Relaxed structures from a DFT study of H on N's site at the perfect basal screw dislocation in GaN (P63mc)

They can include metastable forms and reference structures, such as a clean host or a free molecule. Learned potentials proposed many of the starting structures, and made any amorphous part.

The defect in the perfect supercell (Ga288HN287, charge +1, net moment 1 μB), relaxed in r2SCAN:
576
Lattice="16.5425 -15.5511 0 16.5425 15.5511 0 0 0 12.7345" pbc="T T T"
Ga 9.192 -7.778 -0.001
N 9.192 -5.825 0.001
N 25.732 -5.826 -0.001
Ga 7.356 -5.189 0.004
Ga 12.867 -5.183 -0.001
N 7.35 -3.234 0.006
N 12.866 -3.231 0.001
Ga 3.671 -2.588 0.014
Ga 9.191 -2.595 0.003
Ga 14.705 -2.592 -0.001
N 3.601 -0.628 0.026
N 9.183 -0.641 0.003
N 14.703 -0.639 0
Ga 7.349 -0.002 0.004
Ga 12.866 -0.002 0.001
Ga 18.381 -0.002 -0.001
N 7.348 1.95 0.001
N 12.864 1.952 0.001
N 18.38 1.951 0
Ga 9.189 2.589 0.001
Ga 14.703 2.589 0.001
Ga 20.219 2.587 -0.001
N 9.186 4.542 0
N 14.703 4.544 0.001
N 20.219 4.541 0
Ga 7.35 5.182 -0.001
Ga 12.864 5.18 0.001
Ga 18.381 5.177 0.002
N 12.865 7.135 0.001
N 18.382 7.135 0.004
N 23.897 7.134 0.001
Ga 9.188 7.772 -0.001
Ga 14.702 7.768 0.001
Ga 20.222 7.765 0.004
N 14.705 9.729 0.003
N 20.22 9.725 0.007
Ga 18.385 10.342 0.004
Ga 12.862 10.361 -0.001
N 18.372 12.329 0.022
Ga 32.106 0.077 1.49
N 15.606 -13.554 1.576
Ga 17.454 -12.955 1.577
N 11.949 -11.006 1.586
N 17.462 -11.011 1.589
Ga 15.622 -10.363 1.585
Ga 21.137 -10.366 1.592
N 10.111 -8.416 1.591
N 15.624 -8.414 1.587
N 21.136 -8.417 1.591
Ga 11.947 -7.773 1.59
Ga 17.461 -7.772 1.588
Ga 22.975 -7.777 1.59
N 6.436 -5.827 1.595
N 11.948 -5.822 1.591
N 17.462 -5.822 1.589
N 22.975 -5.825 1.59
Ga 10.111 -5.186 1.593
Ga 15.624 -5.182 1.59
Ga 21.137 -5.185 1.589
Ga 26.65 -5.188 1.59
N 4.592 -3.236 1.598
N 10.109 -3.233 1.594
N 15.624 -3.231 1.591
N 21.138 -3.233 1.59
N 26.656 -3.233 1.588
Ga 6.436 -2.598 1.597
Ga 11.948 -2.593 1.592
Ga 17.462 -2.592 1.59
Ga 22.976 -2.595 1.589
Ga 28.49 -2.595 1.586
N 6.418 -0.643 1.592
N 11.945 -0.641 1.592
N 17.461 -0.64 1.591
N 22.977 -0.642 1.589
N 28.494 -0.64 1.581
Ga 4.587 0.001 1.594
Ga 10.108 -0.003 1.593
Ga 15.623 -0.002 1.592
Ga 21.138 -0.003 1.59
Ga 26.649 -0.002 1.586
N 4.59 1.948 1.588
N 10.106 1.95 1.592
N 15.622 1.952 1.592
N 21.139 1.95 1.591
N 26.654 1.95 1.586
Ga 6.436 2.59 1.593
Ga 11.946 2.589 1.592
Ga 17.461 2.588 1.592
Ga 22.976 2.587 1.589
Ga 28.487 2.595 1.583
N 6.429 4.541 1.592
N 11.944 4.543 1.592
N 17.461 4.543 1.594
N 22.978 4.54 1.591
Ga 10.107 5.181 1.592
Ga 15.622 5.178 1.593
Ga 21.14 5.174 1.591
Ga 26.651 5.183 1.589
N 10.108 7.134 1.591
N 15.623 7.136 1.594
N 21.142 7.129 1.593
Ga 11.945 7.771 1.592
Ga 17.463 7.761 1.597
Ga 22.98 7.768 1.594
N 11.948 9.727 1.592
N 17.467 9.728 1.606
Ga 15.621 10.344 1.595
Ga 21.144 10.355 1.598
N 15.644 12.331 1.591
Ga 17.503 12.775 1.666
H 1.2 -1.059 2.057
N 31.303 -0.628 3.124
N 18.369 -13.655 3.159
Ga 14.693 -12.942 3.186
N 14.704 -10.999 3.179
N 20.211 -11.021 3.181
Ga 12.863 -10.362 3.179
Ga 18.38 -10.363 3.178
N 12.867 -8.413 3.181
N 18.38 -8.416 3.18
N 23.893 -8.418 3.182
Ga 9.193 -7.779 3.184
Ga 14.705 -7.774 3.18
Ga 20.218 -7.774 3.182
N 9.193 -5.826 3.185
N 14.706 -5.823 3.182
N 20.218 -5.824 3.181
N 25.733 -5.825 3.182
Ga 7.357 -5.191 3.188
Ga 12.868 -5.184 3.183
Ga 18.381 -5.183 3.181
Ga 23.894 -5.187 3.181
N 7.352 -3.236 3.188
N 12.866 -3.232 3.184
N 18.381 -3.231 3.182
N 23.897 -3.234 3.18
N 29.424 -3.226 3.176
Ga 3.702 -2.626 3.208
Ga 9.193 -2.596 3.186
Ga 14.705 -2.592 3.183
Ga 20.219 -2.594 3.181
Ga 25.733 -2.596 3.179
N 3.707 -0.665 3.204
N 9.186 -0.643 3.184
N 14.703 -0.64 3.183
N 20.219 -0.641 3.182
N 25.736 -0.643 3.177
Ga 7.352 -0.005 3.184
Ga 12.865 -0.002 3.184
Ga 18.38 -0.003 3.183
Ga 23.895 -0.004 3.18
Ga 29.419 0.002 3.163
N 7.348 1.947 3.184
N 23.897 1.949 3.18
N 12.864 1.951 3.184
N 18.38 1.951 3.184
N 29.412 1.951 3.174
Ga 3.68 2.584 3.178
Ga 9.19 2.588 3.184
Ga 14.703 2.588 3.184
Ga 20.219 2.586 3.183
Ga 25.733 2.589 3.179
N 9.187 4.541 3.184
N 14.702 4.542 3.184
N 20.22 4.541 3.185
N 25.735 4.541 3.18
Ga 7.351 5.181 3.183
Ga 12.864 5.179 3.184
Ga 18.381 5.175 3.186
Ga 23.896 5.178 3.183
N 12.865 7.134 3.184
N 18.383 7.133 3.19
N 23.898 7.132 3.185
Ga 9.189 7.772 3.183
Ga 14.702 7.766 3.187
Ga 20.23 7.752 3.189
N 14.706 9.726 3.186
N 20.239 9.706 3.194
Ga 18.401 10.298 3.221
Ga 12.866 10.365 3.183
Ga 14.714 12.963 3.18
Ga 1.915 -0.027 3.31
N 18.419 12.246 3.251
N 15.623 -13.602 4.763
Ga 17.455 -12.966 4.769
N 11.949 -11.009 4.769
N 17.463 -11.02 4.765
Ga 15.624 -10.364 4.771
Ga 21.136 -10.371 4.773
N 10.112 -8.417 4.775
N 15.626 -8.416 4.772
N 21.135 -8.421 4.771
Ga 11.948 -7.775 4.774
Ga 17.462 -7.773 4.772
Ga 22.974 -7.779 4.773
N 6.442 -5.831 4.782
N 11.949 -5.824 4.775
N 17.462 -5.823 4.773
N 22.975 -5.826 4.773
Ga 10.112 -5.187 4.777
Ga 15.624 -5.183 4.773
Ga 21.137 -5.185 4.773
Ga 26.651 -5.188 4.773
N 4.61 -3.246 4.797
N 10.109 -3.233 4.778
N 15.623 -3.231 4.775
N 21.138 -3.233 4.773
N 26.658 -3.233 4.769
Ga 6.447 -2.603 4.787
Ga 11.948 -2.594 4.776
Ga 17.461 -2.592 4.774
Ga 22.976 -2.595 4.772
Ga 28.494 -2.597 4.769
N 0.918 -0.666 4.804
N 6.445 -0.648 4.784
N 11.945 -0.641 4.776
N 17.46 -0.64 4.774
N 22.977 -0.642 4.771
N 28.508 -0.642 4.754
Ga 4.624 -0.006 4.803
Ga 10.109 -0.004 4.777
Ga 15.622 -0.002 4.776
Ga 21.138 -0.004 4.773
Ga 26.658 -0.004 4.764
Ga 32.169 0.002 4.758
N 4.59 1.943 4.773
N 10.106 1.95 4.776
N 21.139 1.95 4.774
N 26.655 1.948 4.769
N 15.622 1.951 4.776
Ga 6.435 2.59 4.776
Ga 11.946 2.588 4.776
Ga 17.46 2.587 4.776
Ga 22.977 2.586 4.773
Ga 28.487 2.591 4.769
N 6.429 4.54 4.774
N 11.945 4.542 4.776
N 17.461 4.542 4.778
N 22.979 4.539 4.775
Ga 10.107 5.18 4.775
Ga 15.62 5.174 4.777
Ga 21.141 5.172 4.779
Ga 26.652 5.181 4.772
N 10.108 7.134 4.774
N 15.62 7.129 4.778
N 21.144 7.126 4.783
Ga 11.945 7.771 4.775
Ga 17.459 7.752 4.788
Ga 22.982 7.766 4.779
N 11.949 9.727 4.773
N 17.457 9.706 4.799
Ga 21.15 10.349 4.79
Ga 15.623 10.354 4.78
N 15.627 12.315 4.771
Ga 17.466 12.924 4.808
N 31.249 -0.644 6.342
N 18.38 -13.607 6.356
Ga 14.701 -12.958 6.359
N 14.706 -11.009 6.359
N 20.217 -11.012 6.364
Ga 12.866 -10.367 6.361
Ga 18.381 -10.369 6.36
N 12.868 -8.416 6.364
N 18.38 -8.419 6.361
N 23.893 -8.418 6.365
Ga 9.193 -7.78 6.368
Ga 14.705 -7.774 6.363
Ga 20.218 -7.777 6.363
N 9.195 -5.827 6.37
N 14.705 -5.823 6.365
N 20.218 -5.826 6.364
N 25.733 -5.826 6.364
Ga 7.359 -5.191 6.374
Ga 12.867 -5.184 6.367
Ga 18.381 -5.183 6.364
Ga 23.894 -5.187 6.364
N 7.358 -3.237 6.378
N 12.866 -3.232 6.369
N 18.381 -3.232 6.365
N 23.897 -3.234 6.363
N 29.411 -3.235 6.362
Ga 3.684 -2.606 6.382
Ga 9.196 -2.596 6.373
Ga 14.704 -2.592 6.367
Ga 20.219 -2.594 6.365
Ga 25.734 -2.596 6.361
N 3.679 -0.649 6.377
N 9.193 -0.643 6.372
N 14.702 -0.64 6.367
N 20.219 -0.641 6.365
N 25.738 -0.643 6.355
Ga 1.847 -0.006 6.392
Ga 7.361 -0.004 6.377
Ga 12.864 -0.003 6.369
Ga 18.38 -0.003 6.366
Ga 23.897 -0.005 6.361
Ga 29.408 -0.002 6.355
N 7.348 1.948 6.368
N 23.897 1.948 6.364
N 29.41 1.95 6.358
N 12.863 1.95 6.368
N 18.38 1.951 6.368
Ga 3.677 2.59 6.367
Ga 9.19 2.589 6.368
Ga 14.702 2.587 6.368
Ga 20.219 2.585 6.367
Ga 25.732 2.588 6.361
N 9.187 4.541 6.367
N 14.702 4.541 6.369
N 20.22 4.539 6.37
N 25.735 4.54 6.364
Ga 7.351 5.181 6.366
Ga 12.864 5.179 6.368
Ga 18.382 5.172 6.372
Ga 23.897 5.178 6.367
N 12.864 7.133 6.367
N 18.383 7.126 6.376
N 23.899 7.131 6.371
Ga 9.188 7.772 6.366
Ga 14.701 7.767 6.37
Ga 20.222 7.762 6.373
N 14.703 9.723 6.369
N 20.222 9.718 6.377
Ga 18.386 10.348 6.384
Ga 12.864 10.361 6.367
N 18.388 12.305 6.391
Ga 14.703 12.952 6.364
N 15.623 -13.602 7.947
Ga 17.457 -12.956 7.947
N 28.489 -0.643 7.943
Ga 26.649 -0.004 7.95
Ga 32.159 -0.003 7.94
Ga 28.486 2.591 7.949
N 11.948 -11.008 7.952
N 17.461 -11.008 7.951
Ga 15.622 -10.364 7.951
Ga 21.138 -10.368 7.956
N 10.111 -8.417 7.959
N 15.624 -8.414 7.954
N 21.136 -8.417 7.955
Ga 11.948 -7.776 7.956
Ga 17.461 -7.773 7.953
Ga 22.975 -7.778 7.957
N 6.436 -5.828 7.965
N 11.949 -5.824 7.959
N 17.462 -5.823 7.955
N 22.976 -5.825 7.956
Ga 10.112 -5.186 7.962
Ga 15.624 -5.182 7.956
Ga 21.138 -5.185 7.956
Ga 26.649 -5.189 7.957
N 4.598 -3.237 7.974
N 10.11 -3.233 7.965
N 15.623 -3.231 7.958
N 21.139 -3.233 7.956
N 26.652 -3.235 7.954
Ga 6.437 -2.599 7.967
Ga 11.948 -2.593 7.961
Ga 17.462 -2.592 7.957
Ga 22.976 -2.595 7.955
Ga 28.487 -2.597 7.952
N 0.911 -0.65 7.956
N 6.433 -0.644 7.966
N 11.945 -0.641 7.962
N 17.461 -0.64 7.958
N 22.977 -0.643 7.953
Ga 4.602 -0.004 7.969
Ga 10.108 -0.003 7.965
Ga 15.623 -0.003 7.959
Ga 21.138 -0.004 7.956
N 4.592 1.948 7.959
N 10.105 1.95 7.961
N 21.138 1.949 7.958
N 26.652 1.949 7.953
N 15.622 1.951 7.96
Ga 6.433 2.59 7.96
Ga 11.945 2.588 7.96
Ga 17.46 2.586 7.96
Ga 22.976 2.587 7.956
N 6.43 4.541 7.958
N 11.944 4.542 7.96
N 17.46 4.54 7.963
N 22.977 4.54 7.958
Ga 10.107 5.18 7.959
Ga 15.622 5.177 7.961
Ga 21.139 5.176 7.961
Ga 26.652 5.181 7.955
N 10.107 7.133 7.958
N 15.622 7.132 7.961
N 21.14 7.131 7.965
Ga 11.944 7.77 7.959
Ga 17.461 7.764 7.966
Ga 22.979 7.769 7.962
N 11.946 9.725 7.958
N 17.46 9.72 7.971
Ga 15.622 10.357 7.961
Ga 21.143 10.357 7.968
N 15.623 12.314 7.956
Ga 17.46 12.946 7.972
N 18.376 -13.598 9.54
Ga 14.696 -12.955 9.532
N 14.703 -11.005 9.541
N 20.216 -11.007 9.548
Ga 12.864 -10.365 9.543
Ga 18.382 -10.359 9.54
N 12.867 -8.414 9.548
N 18.381 -8.412 9.545
N 23.892 -8.417 9.549
Ga 14.704 -7.77 9.545
Ga 20.219 -7.773 9.547
N 14.705 -5.821 9.548
N 20.219 -5.823 9.548
N 25.732 -5.826 9.549
Ga 18.381 -5.183 9.548
Ga 23.894 -5.187 9.548
N 18.381 -3.231 9.549
N 23.895 -3.234 9.547
N 29.407 -3.236 9.546
Ga 20.219 -2.594 9.548
Ga 25.731 -2.597 9.546
N 20.22 -0.641 9.548
N 25.731 -0.643 9.541
N 31.236 -0.644 9.525
Ga 1.839 0.003 9.526
Ga 23.892 -0.004 9.545
Ga 29.398 -0.002 9.534
N 23.895 1.949 9.548
N 29.406 1.951 9.541
Ga 3.675 2.595 9.547
Ga 25.73 2.589 9.544
N 25.734 4.542 9.547
Ga 7.351 5.182 9.55
Ga 9.188 7.772 9.55
Ga 12.863 10.361 9.549
Ga 14.698 12.953 9.543
Ga 9.192 -7.778 9.55
N 9.191 -5.825 9.553
Ga 7.355 -5.188 9.556
Ga 12.867 -5.183 9.55
N 7.349 -3.233 9.561
N 12.867 -3.231 9.552
Ga 3.676 -2.598 9.56
Ga 9.19 -2.595 9.556
Ga 14.705 -2.592 9.551
N 3.669 -0.642 9.558
N 9.182 -0.642 9.557
N 14.703 -0.64 9.551
Ga 7.346 -0.004 9.56
Ga 12.866 -0.002 9.553
Ga 18.381 -0.003 9.55
N 7.348 1.948 9.553
N 12.864 1.951 9.552
N 18.381 1.951 9.552
Ga 9.189 2.588 9.552
Ga 14.703 2.588 9.552
Ga 20.219 2.587 9.55
N 9.187 4.541 9.551
N 14.702 4.543 9.553
N 20.219 4.541 9.552
Ga 12.864 5.179 9.552
Ga 18.381 5.177 9.553
Ga 23.895 5.18 9.55
N 12.864 7.133 9.551
N 18.382 7.133 9.557
N 23.897 7.133 9.554
Ga 14.702 7.768 9.552
Ga 20.221 7.768 9.556
N 14.703 9.724 9.553
N 20.22 9.725 9.56
Ga 18.383 10.357 9.558
N 18.38 12.313 9.567
N 15.618 -13.594 11.127
Ga 17.445 -12.931 11.112
N 11.947 -11.006 11.136
N 17.457 -10.992 11.132
Ga 15.618 -10.352 11.13
Ga 21.139 -10.362 11.138
N 10.111 -8.416 11.142
N 15.623 -8.407 11.137
N 21.136 -8.414 11.139
Ga 11.947 -7.774 11.139
Ga 17.462 -7.771 11.138
Ga 22.975 -7.776 11.141
N 6.432 -5.824 11.148
N 11.948 -5.822 11.142
N 17.462 -5.822 11.14
N 22.976 -5.824 11.14
Ga 10.111 -5.186 11.144
Ga 15.624 -5.182 11.141
Ga 21.137 -5.185 11.14
Ga 26.649 -5.189 11.141
N 10.109 -3.232 11.146
N 15.624 -3.231 11.142
N 21.138 -3.233 11.14
N 26.653 -3.235 11.139
Ga 11.948 -2.593 11.144
Ga 17.462 -2.592 11.141
Ga 22.976 -2.595 11.139
Ga 28.487 -2.599 11.137
N 0.893 -0.649 11.104
N 11.944 -0.64 11.144
N 17.461 -0.64 11.142
N 22.977 -0.642 11.139
N 28.48 -0.644 11.124
Ga 10.108 -0.002 11.146
Ga 15.623 -0.002 11.143
Ga 21.137 -0.003 11.14
Ga 26.641 -0.003 11.132
Ga 32.145 0.007 11.105
N 21.138 1.95 11.142
N 26.649 1.95 11.136
N 4.589 1.95 11.142
N 10.106 1.95 11.144
N 15.622 1.952 11.143
Ga 6.433 2.59 11.143
Ga 11.946 2.589 11.144
Ga 17.461 2.588 11.143
Ga 22.975 2.588 11.14
Ga 28.481 2.594 11.129
N 6.429 4.541 11.142
N 11.944 4.543 11.144
N 17.46 4.543 11.145
N 22.977 4.541 11.142
Ga 10.107 5.18 11.143
Ga 15.622 5.178 11.144
Ga 21.139 5.177 11.143
Ga 26.65 5.183 11.139
N 10.107 7.134 11.142
N 15.623 7.135 11.145
N 21.139 7.133 11.147
Ga 11.945 7.77 11.142
Ga 17.461 7.766 11.146
Ga 22.978 7.771 11.145
N 11.947 9.725 11.142
Ga 15.62 10.358 11.141
Ga 21.14 10.364 11.15
N 15.621 12.315 11.138
Ga 17.451 12.949 11.146
N 4.585 -3.227 11.16
Ga 6.431 -2.597 11.152
N 6.411 -0.641 11.156
Ga 4.577 0.002 11.151
N 17.461 9.727 11.152
Ga 1.783 0.077 12.64
N 18.38 -13.554 12.711
Ga 14.687 -12.931 12.702
N 14.702 -10.992 12.723
N 20.219 -11 12.732
Ga 12.86 -10.359 12.728
Ga 18.38 -10.363 12.729
N 12.866 -8.411 12.732
N 18.379 -8.415 12.731
N 23.892 -8.417 12.733
Ga 14.704 -7.771 12.731
Ga 20.218 -7.775 12.732
N 14.705 -5.821 12.733
N 20.219 -5.824 12.732
Ga 18.381 -5.183 12.732
Ga 23.894 -5.186 12.732
N 18.381 -3.231 12.733
N 23.896 -3.234 12.732
N 29.415 -3.234 12.732
Ga 20.219 -2.593 12.732
Ga 25.732 -2.596 12.731
N 20.219 -0.64 12.733
N 25.734 -0.642 12.729
N 31.22 -0.648 12.687
Ga 23.893 -0.004 12.731
Ga 29.376 0.004 12.711
N 23.896 1.949 12.732
N 29.405 1.954 12.722
Ga 3.689 2.608 12.73
Ga 25.731 2.59 12.729
N 25.735 4.542 12.731
Ga 23.896 5.18 12.733
Ga 14.704 12.951 12.723
